Relaxed structures: Si/Si0.75Ge0.21875Sn0.03125 on Si0.5Ge0.5(001)

Each layer is strained to the substrate's lattice, and an alloy is one quasirandom cell.

A superlattice of the two layers (Ge9Si86Sn), relaxed in r2SCAN:
96
Lattice="7.8362 0 0 0 7.8362 0 0 0 32.495" pbc="T T T"
Si -0.001 0.026 0.65
Si 3.917 0.005 0.64
Si 3.916 3.913 0.629
Si 0 3.89 0.655
Si 1.96 0.006 1.983
Si 5.875 0.007 1.983
Si 1.963 3.912 1.982
Si 5.871 3.911 1.981
Si 1.964 1.959 3.33
Si 5.872 1.959 3.33
Si 1.959 5.877 3.317
Si 5.877 5.876 3.316
Si 0 1.959 4.664
Si 3.918 1.959 4.673
Si 0 5.876 4.659
Si 3.918 5.877 4.659
Si 0 3.919 6.003
Si 3.918 3.921 6.006
Si 0 7.835 6.003
Si 3.918 7.833 6.006
Si 1.958 3.919 7.345
Si 5.878 3.919 7.345
Si 1.959 7.835 7.345
Si 5.878 7.835 7.345
Si 1.959 1.959 8.685
Si 5.878 1.959 8.685
Si 1.959 5.877 8.686
Si 5.878 5.877 8.686
Si 0.001 1.958 10.026
Si 3.919 1.961 10.026
Si 0.001 5.879 10.026
Si 3.919 5.875 10.026
Si 3.919 0 11.362
Si 0.001 3.919 11.363
Si 3.919 3.919 11.371
Si 0.001 7.835 11.37
Si 1.955 3.919 12.708
Si 5.884 3.92 12.708
Si 1.965 7.835 12.707
Si 5.874 7.835 12.706
Si 1.959 1.958 14.045
Si 5.88 1.957 14.044
Si 1.961 5.879 14.051
Si 5.879 5.879 14.051
Si 0.001 1.946 15.387
Si 3.921 1.983 15.377
Si 0.002 5.89 15.393
Si 3.92 5.855 15.39
Si 0.001 3.915 16.697
Si 3.921 3.911 16.745
Si 0.003 0.003 16.762
Ge 3.919 0.009 16.756
Si 1.939 0.008 18.132
Si 5.901 0.007 18.129
Si 1.932 3.91 18.053
Si 5.909 3.912 18.06
Si 5.906 1.987 19.447
Si 1.957 5.845 19.41
Si 5.885 5.851 19.417
Si 1.936 1.992 19.45
Si 3.924 2.083 20.732
Si 3.918 5.754 20.706
Si 0 1.971 20.847
Ge 0.007 5.869 20.834
Si 0.02 0.021 22.211
Si 3.923 3.93 22.182
Si 7.833 3.9 22.22
Sn 3.9 7.825 22.166
Si 1.959 3.921 23.536
Si 5.877 3.946 23.56
Si 1.852 7.835 23.651
Ge 5.983 7.807 23.673
Ge 1.96 1.989 24.97
Ge 5.87 2.013 24.993
Ge 1.93 5.848 24.987
Si 5.9 5.823 25.01
Si 3.936 5.845 26.335
Ge 0.001 1.994 26.429
Si 3.911 1.989 26.357
Si 7.812 5.84 26.403
Si 3.915 3.92 27.718
Ge 3.921 7.833 27.704
Si 7.83 7.804 27.741
Si 0 3.95 27.804
Si 1.977 3.925 29.098
Si 5.856 3.919 29.096
Si 1.943 7.827 29.087
Si 5.891 7.834 29.096
Si 1.959 1.955 30.43
Si 5.875 1.958 30.437
Si 1.989 5.88 30.431
Si 5.844 5.878 30.429
Si 0 1.962 31.78
Si 3.915 1.952 31.779
Si 3.917 5.883 31.796
Ge 7.834 5.873 31.787
